Relaxed point defects in AlGa2N3 (Cmc21)

Each is one defect in a periodic cell, named by the atoms that it adds and removes. Nearby atoms may have rearranged, and its site needn't be the most stable one. Unless it was free, the lattice is the bulk crystal's, which may come from another functional.

C in place of one N atom (Al12CGa24N35, charge +1, atomic moments summing to 1.4 μB), loosely relaxed in r2SCAN+rVV10:
72
Lattice="9.4517 0 0 0 0 10.2287 4.7259 -8.1817 5.1143" pbc="T T T"
N 4.722 -0.865 1.87
N 7.918 -0.94 1.94
N 1.536 -0.945 1.951
Ga 6.29 -1.804 2.529
Ga 3.161 -1.816 2.556
Al 9.453 -1.836 2.555
N 4.731 -4.589 4.448
N 9.451 -1.868 4.444
N 7.919 -4.527 4.509
N 10.991 -4.526 4.515
N 3.194 -1.797 4.509
N 6.265 -1.758 4.472
Ga 6.299 -3.591 5.048
Al 4.731 -6.356 5.113
Ga 7.883 -6.378 5.11
Ga 11.019 -6.375 5.114
Ga 3.162 -3.641 5.11
Al 9.456 -3.624 5.109
Ga 1.567 -0.922 5.112
Al 4.721 -0.887 5.095
Ga 7.894 -0.908 5.101
N 4.718 -6.348 7
N 9.443 -3.596 7.004
N 4.714 -0.846 6.988
N 7.916 -6.414 7.062
N 10.988 -6.39 7.066
N 3.197 -3.665 7.066
C 6.281 -3.657 7.054
N 1.537 -0.939 7.065
N 7.933 -0.912 7.057
Ga 6.296 -1.733 7.647
Ga 6.287 -7.289 7.675
Al 9.461 -7.299 7.669
Ga 12.603 -7.287 7.673
Al 4.676 -4.634 7.727
Ga 7.927 -4.606 7.718
Ga 11.016 -4.556 7.682
Ga 3.16 -1.812 7.671
Al 9.454 -1.83 7.674
N 6.259 -7.255 9.626
N 9.449 -7.312 9.553
N 12.642 -7.246 9.622
N 4.715 -4.606 9.593
N 7.922 -4.534 9.648
N 10.987 -4.524 9.624
N 9.453 -1.871 9.557
N 3.19 -1.802 9.619
N 6.264 -1.8 9.603
Al 4.726 -6.368 10.244
Ga 7.881 -6.388 10.239
Ga 11.017 -6.372 10.229
Ga 3.153 -3.64 10.241
Ga 6.288 -3.649 10.226
Al 9.459 -3.622 10.237
Ga 1.567 -0.92 10.229
Al 4.715 -0.898 10.214
Ga 7.899 -0.916 10.22
N 4.731 -6.318 12.127
N 9.451 -3.593 12.122
N 7.91 -6.389 12.188
N 10.987 -6.384 12.18
N 3.188 -3.663 12.189
N 6.261 -3.656 12.177
Ga 6.289 -7.275 12.792
Al 9.452 -7.268 12.786
Ga 12.613 -7.247 12.788
Al 4.729 -4.557 12.776
Ga 7.884 -4.536 12.774
Ga 11.017 -4.54 12.791
N 6.262 -7.254 14.742
N 9.454 -7.319 14.67
N 12.643 -7.25 14.737

C in place of one N atom (Al12CGa24N35, charge +3), loosely relaxed in r2SCAN+rVV10:
72
Lattice="9.4517 0 0 0 0 10.2287 4.7259 -8.1817 5.1143" pbc="T T T"
N 4.744 -0.872 1.901
N 1.572 -0.962 1.964
N 7.989 -0.921 1.957
Ga 3.19 -1.851 2.585
Al 9.5 -1.883 2.569
Ga 6.336 -1.78 2.582
N 9.492 -1.884 4.448
N 4.755 -4.599 4.486
N 7.947 -4.539 4.533
N 11.024 -4.503 4.478
N 3.227 -1.809 4.529
N 6.294 -1.803 4.519
Ga 11.069 -6.374 4.635
Al 4.774 -6.388 4.854
Ga 7.921 -6.373 5.122
Ga 3.188 -3.643 5.116
Ga 6.34 -3.641 5.125
Al 9.476 -3.636 5.109
Ga 1.598 -0.939 5.123
Al 4.763 -0.932 5.145
Ga 7.923 -0.95 5.1
C 11.755 -6.216 6.761
N 9.457 -3.587 7.005
N 7.939 -0.954 7.044
N 4.767 -0.879 7.018
N 7.85 -6.39 7.078
N 3.226 -3.65 7.081
N 6.293 -3.669 7.076
N 1.565 -0.951 7.077
N 10.707 -6.423 7.258
Ga 6.283 -7.307 7.698
Ga 7.901 -4.546 7.702
Ga 3.205 -1.757 7.698
Ga 6.33 -1.802 7.694
Al 9.461 -1.808 7.674
Al 9.203 -7.42 7.801
Ga 13.191 -7.376 7.762
Al 4.768 -4.396 7.775
Ga 11.023 -4.208 7.821
N 6.296 -7.264 9.646
N 9.461 -7.34 9.621
N 12.714 -7.252 9.637
N 4.77 -4.601 9.598
N 7.946 -4.531 9.637
N 9.493 -1.887 9.557
N 3.234 -1.81 9.64
N 6.301 -1.799 9.644
N 11.024 -4.524 9.677
Ga 11.057 -6.396 10.214
Ga 1.603 -0.955 10.243
Ga 7.932 -0.954 10.233
Al 4.766 -0.907 10.243
Ga 7.901 -6.357 10.266
Al 4.788 -6.349 10.278
Ga 3.213 -3.637 10.272
Ga 6.347 -3.634 10.269
Al 9.458 -3.63 10.256
N 9.467 -3.611 12.123
N 7.936 -6.386 12.197
N 11.023 -6.397 12.201
N 4.783 -6.31 12.156
N 3.235 -3.671 12.196
N 6.305 -3.636 12.211
Al 9.455 -7.305 12.747
Ga 12.671 -7.306 12.684
Ga 11.047 -4.514 12.728
Ga 6.345 -7.291 12.78
Al 4.778 -4.539 12.797
Ga 7.909 -4.547 12.812
N 9.469 -7.336 14.659
N 12.702 -7.312 14.668
N 6.32 -7.289 14.755

C in place of one N atom (Al12CGa24N35, atomic moments summing to 0.7 μB), relaxed in r2SCAN+rVV10:
72
Lattice="9.4517 0 0 0 0 10.2287 4.7259 -8.1817 5.1143" pbc="T T T"
N 4.718 -0.86 1.878
N 7.917 -0.944 1.948
N 1.537 -0.944 1.953
Ga 6.287 -1.81 2.536
Ga 3.163 -1.816 2.556
Al 9.451 -1.833 2.561
N 4.698 -4.609 4.41
N 9.45 -1.868 4.448
N 7.898 -4.519 4.512
N 10.974 -4.524 4.515
N 3.194 -1.8 4.511
N 6.259 -1.775 4.475
Al 4.721 -6.358 5.102
Ga 7.88 -6.367 5.118
Ga 11.016 -6.374 5.114
Ga 3.156 -3.652 5.105
Ga 6.24 -3.625 5.083
Al 9.436 -3.625 5.119
Ga 1.568 -0.922 5.116
Al 4.729 -0.896 5.107
Ga 7.883 -0.915 5.109
N 4.71 -6.366 6.989
C 6.292 -3.632 7.046
N 9.445 -3.593 7.01
N 4.734 -0.851 6.997
N 7.915 -6.396 7.071
N 10.983 -6.39 7.067
N 3.199 -3.67 7.062
N 1.548 -0.94 7.068
N 7.95 -0.894 7.06
Ga 6.291 -7.28 7.669
Al 9.452 -7.291 7.672
Ga 12.599 -7.288 7.671
Al 4.707 -4.634 7.668
Ga 7.9 -4.567 7.741
Ga 11.016 -4.548 7.675
Ga 3.179 -1.816 7.667
Ga 6.338 -1.778 7.663
Al 9.459 -1.827 7.672
N 6.265 -7.256 9.622
N 9.452 -7.318 9.558
N 12.643 -7.247 9.62
N 4.726 -4.603 9.555
N 10.991 -4.523 9.623
N 9.457 -1.871 9.559
N 3.197 -1.798 9.619
N 6.267 -1.783 9.629
N 7.933 -4.536 9.674
Al 4.73 -6.362 10.227
Ga 7.888 -6.386 10.246
Ga 11.018 -6.372 10.23
Ga 3.164 -3.643 10.224
Ga 6.293 -3.64 10.217
Al 9.462 -3.624 10.243
Ga 1.571 -0.92 10.227
Al 4.726 -0.893 10.222
Ga 7.895 -0.915 10.228
N 4.735 -6.316 12.108
N 9.45 -3.589 12.127
N 7.916 -6.39 12.194
N 10.987 -6.381 12.181
N 3.183 -3.66 12.173
N 6.254 -3.658 12.173
Ga 6.292 -7.272 12.788
Al 9.456 -7.28 12.789
Ga 12.619 -7.248 12.784
Al 4.72 -4.56 12.764
Ga 7.876 -4.535 12.783
Ga 11.014 -4.538 12.79
N 6.261 -7.254 14.739
N 9.448 -7.315 14.674
N 12.637 -7.252 14.734

C in place of one N atom (Al12CGa24N35, charge +2, atomic moments summing to 0.6 μB), loosely relaxed in r2SCAN+rVV10:
72
Lattice="9.4517 0 0 0 0 10.2287 4.7259 -8.1817 5.1143" pbc="T T T"
N 4.754 -0.902 1.899
N 7.916 -0.954 1.956
N 1.51 -0.872 1.958
Ga 6.277 -1.876 2.569
Ga 3.141 -1.785 2.57
Al 9.468 -1.83 2.576
N 4.644 -4.542 4.336
N 7.905 -4.538 4.497
N 10.957 -4.523 4.529
N 9.444 -1.864 4.458
N 3.171 -1.771 4.517
N 6.26 -1.813 4.53
N 12.697 -7.225 4.579
Al 4.794 -6.247 5.029
Ga 6.227 -3.678 5.018
Ga 7.926 -6.383 5.12
Ga 11.035 -6.363 5.112
Ga 3.121 -3.621 5.088
Al 9.42 -3.628 5.121
Ga 7.888 -0.95 5.136
Ga 1.548 -0.899 5.117
Al 4.716 -0.91 5.113
N 5.345 -5.749 6.843
C 6.156 -4.479 6.856
N 9.387 -3.591 7.012
N 4.694 -0.874 7.006
N 8.063 -6.475 7.058
N 11.033 -6.375 7.075
N 3.065 -3.599 7.055
N 1.486 -0.906 7.065
N 7.894 -0.938 7.086
Al 9.512 -7.344 7.698
Ga 6.421 -7.23 7.687
Ga 7.923 -4.654 7.713
Ga 10.934 -4.526 7.69
Ga 3.089 -1.759 7.688
Al 9.436 -1.842 7.689
Ga 6.26 -1.619 7.742
Ga 12.396 -7.427 7.793
Al 4.437 -4.445 7.845
N 9.486 -7.334 9.581
N 12.651 -7.256 9.648
N 6.264 -7.225 9.616
N 4.662 -4.568 9.636
N 7.922 -4.54 9.648
N 10.966 -4.523 9.632
N 9.451 -1.863 9.571
N 3.172 -1.771 9.632
N 6.264 -1.814 9.627
Al 4.735 -6.354 10.243
Ga 7.908 -6.386 10.242
Ga 6.305 -3.667 10.229
Al 9.439 -3.619 10.249
Ga 1.547 -0.88 10.233
Al 4.713 -0.9 10.247
Ga 7.912 -0.908 10.233
Ga 11.009 -6.351 10.272
Ga 3.084 -3.591 10.279
N 4.714 -6.317 12.114
N 9.441 -3.578 12.129
N 7.921 -6.401 12.183
N 10.996 -6.386 12.212
N 6.261 -3.685 12.163
N 3.137 -3.622 12.188
Al 4.68 -4.535 12.719
Ga 6.288 -7.251 12.784
Al 9.449 -7.268 12.802
Ga 12.625 -7.235 12.826
Ga 7.888 -4.552 12.778
Ga 10.992 -4.529 12.812
N 9.492 -7.337 14.677
N 6.285 -7.228 14.731

C in place of one N atom (Al24CGa48N71, charge -1), relaxed in r2SCAN+rVV10:
144
Lattice="0 -10.9089 5.1143 9.4517 5.4545 5.1143 -9.4517 5.4545 5.1143" pbc="T T T"
N -0.003 -3.585 1.875
N -0.026 1.843 1.888
N -1.539 -0.941 1.952
N 1.533 -0.93 1.954
N -3.198 1.791 1.952
N 3.21 1.773 1.952
Ga 1.566 0.933 2.55
Al 0 -1.83 2.555
Ga -1.574 0.907 2.557
N -0.013 -7.329 4.413
N -0.002 -1.865 4.44
N -4.728 0.86 4.44
N 4.733 0.856 4.444
N -1.533 -4.524 4.508
N 1.534 -4.508 4.474
N -3.191 -1.798 4.509
N 3.192 -1.792 4.508
N -1.543 0.926 4.513
N 1.533 0.935 4.51
N -0.027 3.576 4.468
N 3.21 3.647 4.534
N -6.264 3.662 4.51
N -3.201 3.656 4.513
N 6.267 3.657 4.511
Al -0.002 -9.068 5.115
Ga -1.554 -6.379 5.118
Ga 1.565 -6.369 5.146
Ga -3.156 -3.647 5.118
Al 0.009 -3.628 5.116
Ga 3.148 -3.648 5.122
Al -4.726 -0.898 5.105
Ga -1.565 -0.92 5.117
Ga 1.564 -0.915 5.111
Al 4.726 -0.898 5.113
Ga -6.292 1.812 5.108
Ga -3.164 1.81 5.116
Al -0.007 1.826 5.115
Ga 3.164 1.81 5.113
Ga 6.292 1.811 5.115
Ga -7.887 4.546 5.118
Ga -1.573 4.538 5.117
Ga 1.565 4.539 5.07
Ga 7.888 4.54 5.115
Al -4.73 4.56 5.114
Al 4.729 4.555 5.112
N -4.737 -6.313 6.999
N 4.76 -6.319 7
N -0.011 -3.56 6.998
N -7.917 -0.932 7.047
N -4.722 -0.857 6.989
N 4.733 -0.85 6.999
N -0.002 1.864 7.004
N -4.721 4.588 7.001
N 4.73 4.595 7.003
N -0.003 7.326 7.004
N -1.57 -6.395 7.07
C 1.543 -6.381 7.072
N -6.261 -3.662 7.056
N -3.191 -3.66 7.068
N 6.263 -3.657 7.069
N 3.205 -3.626 7.069
N -1.538 -0.925 7.068
N 1.534 -0.925 7.066
N 7.916 -0.93 7.056
N -6.257 1.798 7.056
N -3.192 1.795 7.068
N 3.193 1.791 7.07
N 6.262 1.794 7.067
N -1.539 4.523 7.072
N 1.533 4.522 7.051
N -3.186 7.247 7.065
N 3.194 7.253 7.071
Ga -3.176 -7.268 7.672
Al -0.013 -7.29 7.678
Ga 3.142 -7.253 7.665
Al -4.726 -4.556 7.67
Ga 1.566 -4.56 7.665
Al 4.718 -4.561 7.664
Ga -1.551 -4.544 7.664
Ga -6.29 -1.811 7.66
Ga -3.162 -1.812 7.669
Al -0.002 -1.824 7.67
Ga 3.165 -1.802 7.67
Ga 6.292 -1.81 7.67
Ga -7.886 0.918 7.66
Al -4.728 0.897 7.67
Ga -1.568 0.917 7.673
Ga 1.565 0.917 7.669
Al 4.729 0.899 7.671
Ga 7.891 0.915 7.67
Ga -6.292 3.646 7.671
Ga -3.162 3.641 7.672
Al 0.002 3.627 7.657
Ga 3.157 3.645 7.655
Ga 6.29 3.64 7.671
Al -4.72 6.347 7.67
Ga -1.564 6.372 7.669
Ga 1.565 6.367 7.655
Al 4.724 6.351 7.668
N -0.001 3.587 9.547
N -4.726 -4.595 9.555
N 4.725 -4.595 9.558
N -7.918 -4.518 9.623
N -1.533 -4.522 9.624
N 1.537 -4.498 9.648
N 7.916 -4.524 9.622
N -0.002 -1.859 9.56
N -6.249 -1.799 9.589
N -3.189 -1.794 9.621
N 3.191 -1.786 9.626
N 6.258 -1.795 9.622
N -4.729 0.86 9.556
N -1.538 0.934 9.625
N 1.534 0.934 9.621
N 4.729 0.862 9.557
N -3.192 3.657 9.625
N 3.192 3.659 9.613
N -1.534 6.386 9.621
N 1.534 6.388 9.613
N 0.002 9.045 9.558
Ga -6.291 -3.628 10.235
Ga -3.161 -3.643 10.225
Al 0.001 -3.619 10.227
Ga 3.161 -3.639 10.228
Ga 6.289 -3.644 10.226
Al -4.733 -0.902 10.231
Ga -1.567 -0.915 10.232
Ga 1.564 -0.914 10.23
Al 4.727 -0.895 10.227
Ga -3.167 1.808 10.232
Al -0.001 1.831 10.22
Ga 3.162 1.811 10.222
Ga -1.565 4.537 10.222
Ga 1.565 4.538 10.214
Al 0.001 7.286 10.22
N 0.001 1.866 12.104
N -1.524 -0.93 12.182
N 1.534 -0.93 12.182
Ga -3.154 -1.81 12.784
Al 0.003 -1.827 12.786
Ga 3.157 -1.808 12.786
Ga -1.564 0.918 12.784
Ga 1.565 0.921 12.785
Al 0 3.625 12.774
